Relaxed point defects in SbAg3Ta2Cs6Te12 (Fddd)

Each is one defect in a periodic cell, named by the atoms that it adds and removes. Nearby atoms may have rearranged, and its site needn't be the most stable one. Unless it was free, the lattice is the bulk crystal's, which may come from another functional.

One Ag vacancy (Ag11Cs24Sb4Ta8Te48, net moment 0.8 μB), relaxed in r2SCAN+rVV10:
95
Lattice="0 14.7914 0 0 -7.3957 13.035 19.9003 -14.7914 0" pbc="T T T"
Cs 14.109 -9.027 1.515
Cs 10.703 -2.05 1.49
Cs 4.147 -1.626 1.534
Te 4.177 3.285 1.546
Cs 0.829 5.315 1.51
Te 10.723 -6.956 1.616
Te 14.118 -4.146 1.614
Cs 17.435 -1.845 1.634
Cs 7.421 5.471 1.642
Te 17.098 -11.446 1.666
Te 17.743 -7.046 1.661
Te 7.123 -4.028 1.671
Te 14.18 0.279 1.744
Te 0.839 0.466 1.65
Te 7.679 0.528 1.726
Te 4.22 7.675 1.74
Te 0.755 10.823 1.749
Te 10.74 3.464 1.766
Ta 15.636 -12.942 3.259
Ag 18.786 -12.942 3.259
Ta 5.666 -5.547 3.259
Ag 8.784 -5.547 3.259
Sb 12.419 -5.547 3.259
Ag 16.072 -5.547 3.259
Ta 19.207 -5.547 3.259
Sb 2.629 1.849 3.259
Ta 9.291 1.849 3.259
Ag 12.453 1.849 3.259
Ag 2.488 9.245 3.259
Te 14.18 -11.373 4.773
Te 7.123 -7.065 4.847
Te 4.22 -3.977 4.778
Te 10.74 0.234 4.751
Te 7.679 3.17 4.791
Te 0.755 7.667 4.768
Te 17.098 -14.439 4.852
Cs 17.435 -9.248 4.884
Te 14.118 -6.947 4.904
Te 10.723 -4.138 4.901
Te 17.743 -4.048 4.857
Cs 7.421 -1.774 4.876
Te 0.839 3.232 4.867
Cs 10.703 -9.043 5.028
Cs 14.109 -2.066 5.002
Cs 0.829 -1.617 5.007
Te 4.177 0.413 4.971
Cs 4.147 5.324 4.984
Cs 15.757 -12.736 8.038
Cs 19.075 -5.766 8.034
Cs 5.802 -5.341 8.03
Cs 9.118 1.618 8.019
Te 19.113 -10.63 8.119
Te 15.707 -7.849 8.13
Te 9.147 -3.226 8.118
Te 5.742 -0.438 8.136
Cs 2.472 1.85 8.139
Te 12.094 -10.74 8.174
Cs 12.425 -5.541 8.153
Te 2.139 -3.35 8.179
Te 12.768 -0.347 8.179
Te 2.824 7.047 8.177
Te 19.131 -15.057 8.269
Te 9.186 -7.647 8.285
Te 15.674 -3.431 8.267
Te 5.732 3.969 8.264
Ag 17.403 -16.64 9.776
Ag 7.458 -9.245 9.776
Ta 10.633 -9.245 9.776
Ag 13.762 -9.245 9.776
Sb 17.413 -9.245 9.776
Ta 0.678 -1.849 9.776
Ag 3.805 -1.849 9.776
Sb 7.436 -1.849 9.776
Ag 11.097 -1.849 9.776
Ta 14.228 -1.849 9.776
Ag 1.157 5.547 9.776
Ta 4.285 5.547 9.776
Te 19.131 -18.224 11.283
Te 15.674 -15.059 11.286
Te 9.186 -10.843 11.268
Te 5.732 -7.667 11.289
Cs 12.425 -12.948 11.4
Te 15.707 -10.64 11.422
Te 19.113 -7.86 11.434
Te 12.094 -7.749 11.379
Cs 2.472 -5.548 11.413
Te 12.768 -3.351 11.374
Te 5.742 -3.26 11.416
Te 9.147 -0.472 11.434
Te 2.139 -0.348 11.373
Te 2.824 4.047 11.375
Cs 19.075 -12.723 11.518
Cs 15.757 -5.754 11.514
Cs 9.118 -5.316 11.534
Cs 5.802 1.643 11.523
